Relaxed surfaces of Nb3Se8Cl4 (P-1)

Miller indices refer to the conventional cell with roughly a = 6.4 Å, b = 17.8 Å, c = 7.0 Å, alpha = 86.0°, beta = 113.2°, gamma = 92.0°. A slab's termination, or an adsorbate's site, needn't be the most stable one. Unless it was free, the lattice is the bulk crystal's, which may come from another functional.

A (001) slab (16 Cl, 12 Nb and 32 Se atoms), relaxed in r2SCAN+rVV10:
60
Lattice="6.2947 0 0 0.1848 17.9412 0 0 0 25.8639" pbc="T T F"
Se 0.44 3.68 7.439
Se 3.515 9.369 7.444
Se 0.457 15.026 7.473
Se 6.013 0.395 7.694
Cl 2.358 6.046 8.21
Cl 5.494 6.953 8.195
Cl 5.496 11.787 8.207
Cl 2.373 12.693 8.241
Se 1.934 0.343 8.363
Se 4.735 3.61 8.594
Se 4.77 15.17 8.649
Se 1.598 9.365 8.679
Nb 0.32 2.155 9.632
Nb 0.384 5.113 9.612
Nb 3.543 7.889 9.622
Nb 3.543 10.833 9.631
Nb 0.397 13.607 9.648
Nb 0.417 16.574 9.655
Se 2.295 3.536 10.601
Se 5.487 9.355 10.577
Se 2.318 15.129 10.681
Se 4.885 0.442 10.916
Cl 4.706 6.036 11.03
Cl 1.599 6.929 11.044
Cl 4.727 12.667 11.038
Cl 1.586 11.769 11.068
Se 0.798 0.386 11.613
Se 0.335 3.719 11.805
Se 3.571 9.363 11.812
Se 0.317 15.032 11.834
Se 3.334 2.101 14.03
Se 0.08 7.771 14.052
Se 3.316 13.414 14.059
Se 2.853 16.747 14.251
Cl 5.219 4.466 14.826
Cl 2.065 5.364 14.796
Cl 2.052 10.204 14.819
Cl 5.239 11.097 14.833
Se 5.061 16.691 14.948
Se 1.333 2.004 15.182
Se 4.459 7.778 15.287
Se 1.356 13.597 15.263
Nb 3.234 0.56 16.209
Nb 3.254 3.526 16.216
Nb 0.108 6.3 16.233
Nb 0.108 9.244 16.242
Nb 3.33 14.978 16.232
Nb 3.267 12.02 16.251
Se 5.175 1.963 17.215
Se 2.053 7.768 17.185
Se 5.21 13.523 17.27
Se 1.717 16.79 17.5
Cl 1.278 4.44 17.623
Cl 4.449 5.347 17.656
Cl 4.452 10.18 17.668
Cl 1.293 11.087 17.654
Se 3.933 16.738 18.169
Se 3.193 2.107 18.391
Se 0.136 7.764 18.419
Se 3.211 13.453 18.425

A (011) slab (16 Cl, 12 Nb and 32 Se atoms), relaxed in r2SCAN+rVV10 with the first 28 atoms held:
60
Lattice="6.2947 0 0 -2.6437 18.3432 0 0 0 29.952" pbc="T T F"
Cl 2.355 11.763 11.847
Se 0.377 9.23 11.947
Se 0.55 0.735 12.62
Nb 3.551 13.963 12.571
Se -0.816 15.747 12.981
Se 4.758 9.648 13.116
Cl 2.361 7.19 13.46
Nb 0.408 11.355 13.506
Cl -0.772 6.373 13.798
Se 3.645 3.829 13.921
Se 3.472 16.1 14.081
Cl 1.594 13.555 14.203
Nb 0.414 8.574 14.495
Cl -1.539 12.739 14.541
Se 2.359 10.281 14.885
Se 1.638 4.182 15.02
Se 2.916 0.851 15.382
Nb 3.566 5.966 15.43
Se 5.127 1.041 16.05
Se 0.446 10.698 16.055
Cl 4.762 8.165 16.154
Cl 1.59 7.318 16.445
Se 0.752 16.062 16.439
Nb 3.521 3.208 16.524
Se 5.494 4.848 16.905
Se -1.206 16.666 17.504
Nb 0.767 18.306 17.886
Se 3.536 5.453 17.97
Se 0.368 2.229 7.513
Cl 1.903 5.33 7.733
Se 4.599 2.67 8.509
Nb 0.262 4.329 9.031
Se 3.137 17.635 8.979
Cl 5.05 6.077 9.293
Se -0.948 17.787 9.652
Se 3.601 14.478 10.027
Nb 0.112 1.633 10.118
Se 2.102 3.266 10.587
Se 1.634 15.08 11.073
Nb 3.604 16.723 11.472
Se 0.082 3.904 11.564
Cl -0.764 12.617 11.567
Se 4.641 0.559 11.928
Cl 2.698 14.192 17.957
Se 3.869 10.9 18.23
Cl -0.454 13.35 18.27
Se 1.811 2.132 18.374
Se 4.027 2.313 19.015
Nb 0.722 15.551 18.98
Se 2.651 17.329 19.387
Se 1.944 11.149 19.47
Nb 3.875 12.938 19.892
Cl -0.702 8.58 20.115
Se 0.649 17.679 20.486
Cl -1.245 15.143 20.626
Nb 3.989 10.156 20.717
Cl 1.918 14.292 20.925
Se -0.466 11.859 21.348
Cl 2.596 8.859 22.046
Se 3.804 12.154 22.413

A (121) slab (32 Cl, 24 Nb and 64 Se atoms), relaxed in r2SCAN+rVV10 with the first 61 atoms held:
120
Lattice="11.2611 0 0 0.3752 18.6992 0 0 0 31.9627" pbc="T T F"
Se 5.842 18.415 12.285
Cl 2.931 5.039 12.68
Cl 9.366 5.295 12.804
Nb 3.351 10.148 12.815
Cl 5.815 10.88 13.137
Cl 0.99 11.173 13.204
Se 1.698 2.202 13.345
Nb 6.333 15.974 13.3
Se 7.516 2.443 13.485
Se 10.658 2.202 13.6
Se 5.238 2.699 13.77
Se 4.513 8.035 13.879
Se 2.238 8.117 14.031
Se 10.46 8.329 13.987
Se 8.616 17.321 13.971
Se 4.457 17.824 14.047
Se 8.185 8.411 14.139
Se 7.46 13.747 14.248
Se 2.04 14.244 14.418
Se 5.183 14.003 14.533
Nb 6.365 0.472 14.718
Se 11 14.244 14.673
Cl 0.447 5.273 14.814
Cl 6.883 5.566 14.881
Nb 9.347 6.298 15.203
Cl 3.332 11.151 15.214
Cl 9.767 11.406 15.338
Nb 0.963 12.139 15.633
Se 7.232 16.73 15.733
Se 0.742 17.288 15.798
Nb 6.635 3.18 15.899
Cl 9.092 3.913 16.194
Cl 4.267 4.168 16.318
Nb 9.513 9.021 16.329
Cl 0.715 9.753 16.651
Cl 7.152 10.046 16.718
Nb 1.233 14.847 16.813
Se 7.86 1.075 16.858
Se 2.416 1.316 16.999
Se 5.559 1.075 17.114
Se 0.138 1.572 17.284
Se 10.674 6.908 17.392
Se 8.4 6.99 17.545
Se 5.36 7.203 17.501
Se 3.517 16.194 17.485
Se 10.618 16.698 17.561
Se 3.086 7.285 17.653
Se 2.36 12.62 17.762
Se 8.201 13.117 17.932
Se 11.344 12.877 18.046
Se 5.9 13.117 18.187
Nb 1.641 18.045 18.232
Cl 6.608 4.146 18.327
Cl 1.783 4.44 18.395
Nb 4.247 5.171 18.717
Cl 9.493 10.024 18.728
Cl 4.668 10.28 18.852
Nb 7.124 11.012 19.146
Se 2.132 15.604 19.247
Nb 1.536 2.054 19.413
Cl 3.992 2.786 19.708
Se 1.03 16.518 7.404
Se 9.974 16.474 7.645
Cl 1.756 13.126 7.808
Cl 9.443 13.081 8.121
Nb 11.259 14.437 8.598
Se 10.584 0.802 8.8
Nb 11.435 17.073 9.816
Se 1.41 3.557 9.998
Se 10.387 3.82 10.226
Cl 4.597 6.189 10.325
Se 9.162 0.239 10.534
Se 4.41 9.437 10.528
Se 2.122 9.589 10.547
Se 2.434 18.418 10.538
Se 1.359 14.842 10.746
Se 7.085 15.371 10.869
Cl 7.722 12.15 11.018
Se 10.307 15.013 10.986
Nb 0.199 1.59 11.213
Cl 0.771 6.709 11.241
Se 4.786 15.41 11.183
Nb 3.118 7.461 11.683
Cl 3.655 12.507 11.714
Nb 5.996 13.301 12.14
Se 1.012 17.839 12.266
Nb 0.483 4.303 12.379
Se 6.902 16.156 19.335
Cl 10.45 3.056 19.798
Nb 4.468 7.858 19.835
Cl 6.809 8.636 20.281
Nb 7.409 13.698 20.332
Se 8.493 0.172 20.431
Se 3.122 18.649 20.386
Se 0.819 18.655 20.625
Se 5.581 5.732 20.92
Cl 2.715 9.045 20.925
Se 6.239 0.416 20.989
Se 9.144 6.041 20.994
Se 9.723 15.016 20.96
Se 3.303 5.869 21.072
Se 0.18 6.212 21.099
Se 5.556 15.537 21.106
Se 8.486 11.453 21.302
Se 6.207 11.734 21.542
Nb 7.859 16.873 21.747
Cl 1.477 3.077 21.839
Cl 7.973 3.213 21.796
Nb 10.351 4.038 22.193
Se 8.353 14.441 22.735
Nb 7.904 0.834 22.93
Cl 10.23 1.636 23.269
Nb 10.134 6.701 23.297
Cl 8.153 7.83 23.775
Cl 0.428 8.303 23.929
Se 9.437 17.416 23.853
Se 7.144 17.481 24.178
Cl 6.567 2.085 24.428
Se 0.281 4.8 24.422
Se 9.24 4.615 24.53

A (111) slab (32 Cl, 24 Nb and 64 Se atoms), relaxed in r2SCAN+rVV10:
120
Lattice="11.2611 0 0 6.5366 17.9204 0 0 0 31.0058" pbc="T T F"
Se 7.006 15.204 7.344
Se 15.976 15.339 7.661
Cl 7.256 11.932 7.769
Se 13.377 9.474 8.148
Se 10.542 0.55 8.17
Se 4.403 9.277 8.157
Cl 4.218 5.977 8.38
Se 1.417 3.477 8.814
Cl 14.805 12.58 8.763
Se 10.392 3.759 8.997
Nb 5.872 13.429 8.967
Cl 11.947 6.808 9.456
Nb 6.298 16.273 9.613
Nb 3.034 7.582 9.663
Se 9.167 0.341 10.019
Se 8.603 17.715 9.982
Nb 14.631 10.428 10.272
Nb 11.48 1.763 10.377
Cl 5.762 11.286 10.502
Cl 12.264 11.45 10.484
Se 7.53 14.214 10.797
Nb 11.744 4.636 11.021
Se 13.326 14.719 11.056
Cl 2.887 5.465 11.213
Cl 9.38 5.663 11.237
Se 16.538 14.569 11.289
Se 11.024 14.78 11.29
Se 4.608 8.459 11.554
Se 5.501 0.063 11.802
Se 10.482 8.853 11.815
Se 7.249 17.458 11.837
Se 13.613 8.692 11.937
Se 8.207 8.982 11.916
Se 1.716 2.754 12.367
Se 7.517 2.986 12.438
Cl 14.598 11.883 12.452
Cl 9.774 12.141 12.52
Se 10.679 2.804 12.617
Se 5.237 3.285 12.662
Nb 12.233 12.909 12.666
Cl 11.701 6.049 13.226
Cl 6.883 6.325 13.205
Nb 12.508 15.795 13.278
Nb 9.344 7.115 13.396
Se 10.628 17.755 13.623
Se 14.79 17.249 13.684
Nb 6.37 1.292 14.035
Nb 9.514 9.998 13.963
Cl 11.984 10.772 14.134
Cl 7.157 11.077 14.145
Nb 6.631 4.179 14.662
Se 13.62 13.802 14.664
Se 8.198 14.322 14.736
Cl 9.086 4.961 14.821
Cl 4.261 5.221 14.887
Se 11.343 14.117 14.876
Se 5.899 14.366 14.995
Se 10.668 8.136 15.426
Se 5.365 8.423 15.448
Se 13.39 17.022 15.516
Se 6.906 17.571 15.49
Se 8.395 8.25 15.558
Se 14.353 8.537 15.58
Se 7.861 2.307 16.01
Se 2.417 2.556 16.13
Cl 9.499 11.452 16.119
Cl 4.674 11.712 16.185
Se 5.562 2.351 16.27
Se 11.401 2.871 16.342
Nb 7.129 12.494 16.344
Cl 6.603 5.596 16.861
Cl 13.037 5.901 16.872
Nb 4.245 6.675 17.043
Nb 7.39 15.381 16.971
Se 16.768 17.344 17.322
Se 9.669 16.839 17.383
Nb 4.415 9.558 17.61
Nb 1.252 0.878 17.728
Cl 6.876 10.348 17.801
Cl 13.32 10.624 17.78
Nb 1.527 3.764 18.339
Se 8.522 13.388 18.344
Se 14.342 13.869 18.389
Cl 3.986 4.532 18.485
Cl 10.423 4.79 18.554
Se 6.243 13.687 18.568
Se 12.044 13.919 18.639
Se 5.553 7.691 19.09
Se 11.408 7.981 19.069
Se 3.278 7.82 19.191
Se 8.259 16.61 19.204
Se 13.048 17.135 19.169
Se 9.152 8.214 19.451
Se 2.736 1.893 19.716
Se 8.483 2.104 19.717
Cl 4.38 11.01 19.769
Cl 10.873 11.208 19.793
Se 11.695 1.954 19.95
Nb 13.277 12.037 19.984
Se 6.23 2.459 20.209
Cl 12.757 5.223 20.521
Cl 7.998 5.387 20.504
Nb 13.541 14.91 20.628
Nb 10.39 6.245 20.734
Se 15.854 16.332 20.987
Se 11.694 16.879 21.023
Nb 10.726 9.091 21.343
Nb 7.462 0.4 21.393
Cl 13.073 9.865 21.549
Nb 7.888 3.244 22.039
Se 14.629 12.914 22.009
Cl 10.216 4.093 22.243
Se 12.343 13.196 22.192
Cl 9.542 10.696 22.626
Se 9.357 7.396 22.848
Se 14.479 16.123 22.836
Se 11.644 7.199 22.858
Cl 6.504 4.741 23.237
Se 9.044 1.334 23.345
Se 6.754 1.469 23.662
